Relaxed structures: W(110) on In2O3(110) (bixbyite structure)

The metal film is strained to fit the substrate, and the learned potential PET-MAD placed it. DFT then relaxed the substrate's upper half and the film's two nearest planes, with the rest of the film rigid.

The substrate's slab alone (64 In and 96 O atoms), relaxed in r2SCAN+rVV10:
160
Lattice="5.8477 8.2699 0 -11.6955 8.2699 0 0 0 33.1605" pbc="T T F"
O -5.221 8.37 5.5
O 3.55 8.37 5.5
O -7.953 10.324 5.559
O 0.818 10.324 5.559
O -0.337 2.392 5.707
O -2.67 5.756 5.714
O -3.261 10.662 5.707
O -5.594 14.026 5.714
In -10.026 10.097 5.794
In -1.255 10.097 5.794
In -1.456 4.133 5.922
In -7.319 8.248 5.914
In 1.453 8.248 5.914
In -4.379 12.403 5.922
O -6.766 6.178 6.046
O 2.005 6.178 6.046
O -9.488 8.102 6.023
O -0.717 8.102 6.023
In -4.64 6.4 6.093
In 4.131 6.4 6.093
In -1.639 1.166 7.237
In -4.563 9.436 7.237
O -0.419 5.175 7.426
O -3.342 13.445 7.426
O 1.941 2.932 7.524
O -2.481 3.176 7.482
In -1.666 6.943 7.495
O -0.983 11.202 7.524
O -5.404 11.446 7.482
In -4.59 15.213 7.495
In -7.52 11.087 7.577
In 1.252 11.087 7.577
O -4.889 4.915 7.729
O -3.724 7.526 7.733
O 5.048 7.526 7.733
O -7.813 13.185 7.729
In -7.096 5.075 7.827
In 1.675 5.075 7.827
O -6.687 9.05 7.808
O 2.084 9.05 7.808
O -9.633 8.266 9.02
O -0.861 8.266 9.02
O -0.692 1.842 9.082
O -3.615 10.112 9.082
In -1.258 3.982 9.168
In -4.182 12.252 9.168
O -6.516 6.555 9.336
O 2.256 6.555 9.336
In 1.457 2.078 9.428
O -2.23 5.849 9.417
In -4.37 6.202 9.388
In -1.467 10.348 9.428
O -5.154 14.119 9.417
In -7.294 14.472 9.388
In -7.517 8.417 9.639
In 1.255 8.417 9.639
O 0.834 4.162 9.713
O -8.092 10.565 9.661
O 0.68 10.565 9.661
O -2.09 12.432 9.713
In -1.653 7.364 10.9
In -4.577 15.634 10.9
O -2.061 3.374 11.035
O -4.986 4.893 11.02
O -4.985 11.644 11.035
O -7.909 13.163 11.02
O -3.862 7.481 11.066
O 4.91 7.481 11.066
In -1.264 1.314 11.177
In -7.112 5.449 11.177
In 1.66 5.449 11.177
In -4.188 9.584 11.177
O -8.345 7.261 11.34
O 0.427 7.261 11.34
O -6.275 9.175 11.279
O 2.497 9.175 11.279
O -10.742 9.514 11.336
O -1.97 9.514 11.336
In -4.188 2.961 11.419
In -7.112 11.231 11.419
O 0.69 4.238 12.645
O -2.234 12.508 12.645
In -4.191 6.062 12.721
O -1.971 6.225 12.682
In -7.115 14.332 12.721
O -4.895 14.495 12.682
O -8.338 10.179 12.915
O 0.434 10.179 12.915
In -1.461 4.126 12.992
O -6.278 6.359 13.011
O 2.493 6.359 13.011
In -7.303 8.271 12.972
In 1.469 8.271 12.972
In -4.385 12.395 12.992
O -0.935 2.024 13.232
In 1.277 2.2 13.239
O -3.859 10.294 13.232
In -1.647 10.47 13.239
O -3.612 4.016 13.294
O -6.536 12.286 13.294
In 1.253 5.303 14.493
In -1.671 13.573 14.493
O -3.884 7.039 14.588
O 4.888 7.039 14.588
O -8.353 7.38 14.648
O 0.418 7.38 14.648
O -6.254 9.285 14.608
O 2.518 9.285 14.608
In -1.661 6.954 14.709
In -4.585 15.224 14.709
In -7.5 11.094 14.766
In 1.271 11.094 14.766
O 2.084 3.379 14.934
O -0.859 4.886 14.935
O -10.732 9.067 14.923
O -1.961 9.067 14.923
O -0.84 11.649 14.934
O -3.783 13.156 14.935
In -1.243 0.892 14.988
In -4.167 9.162 14.988
O -3.714 4.145 16.221
O -6.505 6.028 16.187
O 2.267 6.028 16.187
O -6.638 12.415 16.221
In -7.09 8.144 16.315
In 1.681 8.144 16.315
O -0.637 2.448 16.478
O -3.561 10.718 16.478
In -4.378 6.211 16.571
In 4.393 6.211 16.571
O -8.072 9.988 16.621
O 0.699 9.988 16.621
In -10.198 10.351 16.639
In -1.427 10.351 16.639
O -2.247 6.461 16.749
O -5.171 14.731 16.749
In -1.642 4.295 16.88
O -4.98 8.274 16.906
O 3.792 8.275 16.906
In -4.566 12.565 16.88
In -4.599 3.344 18.049
In -7.523 11.614 18.049
In -1.234 1.371 18.214
O 2.065 3.37 18.191
In -7.084 5.436 18.195
In 1.688 5.436 18.195
O -7.791 7.514 18.23
O 0.981 7.514 18.23
In -4.157 9.642 18.214
O -0.859 11.639 18.191
In -9.831 7.216 18.275
In -1.059 7.216 18.275
O -10.959 8.963 18.341
O -2.187 8.963 18.341
O -0.436 5.19 18.39
O -3.36 13.46 18.39
O -2.602 2.869 18.511
O -4.944 5.438 18.485
O 3.828 5.438 18.485
O -5.526 11.139 18.511

The strained film alone (88 W atoms), relaxed in r2SCAN+rVV10:
88
Lattice="5.8477 8.2699 0 -11.6955 8.2699 0 0 0 33.1605" pbc="T T F"
W -1.012 1.843 20.617
W -3.404 2.971 20.617
W 1.646 3.347 20.617
W -5.796 4.099 20.617
W -0.746 4.474 20.617
W -3.138 5.602 20.617
W 1.912 5.978 20.617
W -5.53 6.73 20.617
W -0.48 7.106 20.617
W 4.57 7.482 20.617
W -7.923 7.858 20.617
W -2.872 8.234 20.617
W 2.178 8.609 20.617
W -10.315 8.985 20.617
W -5.265 9.361 20.617
W -0.214 9.737 20.617
W -7.657 10.489 20.617
W -2.606 10.865 20.617
W -4.999 11.993 20.617
W -7.391 13.12 20.617
W -2.341 13.496 20.617
W -4.733 14.624 20.617
W 0.314 2.594 22.845
W -2.078 3.722 22.845
W -4.47 4.85 22.845
W 0.58 5.226 22.845
W -6.863 5.978 22.845
W -1.812 6.353 22.845
W 3.238 6.729 22.845
W -9.255 7.105 22.845
W -4.205 7.481 22.845
W 0.846 7.857 22.845
W -6.597 8.609 22.845
W -1.547 8.985 22.845
W 3.504 9.361 22.845
W -8.989 9.737 22.845
W -3.939 10.113 22.845
W 1.111 10.488 22.845
W -6.331 11.24 22.845
W -1.281 11.616 22.845
W -8.723 12.368 22.845
W -3.673 12.744 22.845
W -6.065 13.872 22.845
W -5.8 16.503 22.845
W -1.019 1.843 25.133
W -3.411 2.971 25.133
W 1.639 3.346 25.133
W -0.753 4.474 25.133
W -3.146 5.602 25.133
W 1.905 5.978 25.133
W -5.538 6.73 25.133
W -0.488 7.105 25.133
W 4.563 7.481 25.133
W -7.93 7.857 25.133
W -2.88 8.233 25.133
W 2.171 8.609 25.133
W -10.322 8.985 25.133
W -5.272 9.361 25.133
W -0.222 9.737 25.133
W -7.664 10.489 25.133
W -2.614 10.865 25.133
W -5.006 11.992 25.133
W 0.044 12.368 25.133
W -7.399 13.12 25.133
W -2.348 13.496 25.133
W -4.74 14.624 25.133
W 0.31 2.595 27.368
W -2.082 3.722 27.368
W -4.475 4.85 27.368
W 0.576 5.226 27.368
W -6.867 5.978 27.368
W -1.817 6.354 27.368
W 3.234 6.73 27.368
W -9.259 7.105 27.368
W -4.209 7.481 27.368
W 0.841 7.857 27.368
W -6.601 8.609 27.368
W -1.551 8.985 27.368
W 3.499 9.361 27.368
W -8.993 9.737 27.368
W -3.943 10.113 27.368
W 1.107 10.489 27.368
W -6.335 11.24 27.368
W -1.285 11.616 27.368
W -8.728 12.368 27.368
W -3.677 12.744 27.368
W -6.07 13.872 27.368
W -5.804 16.503 27.368
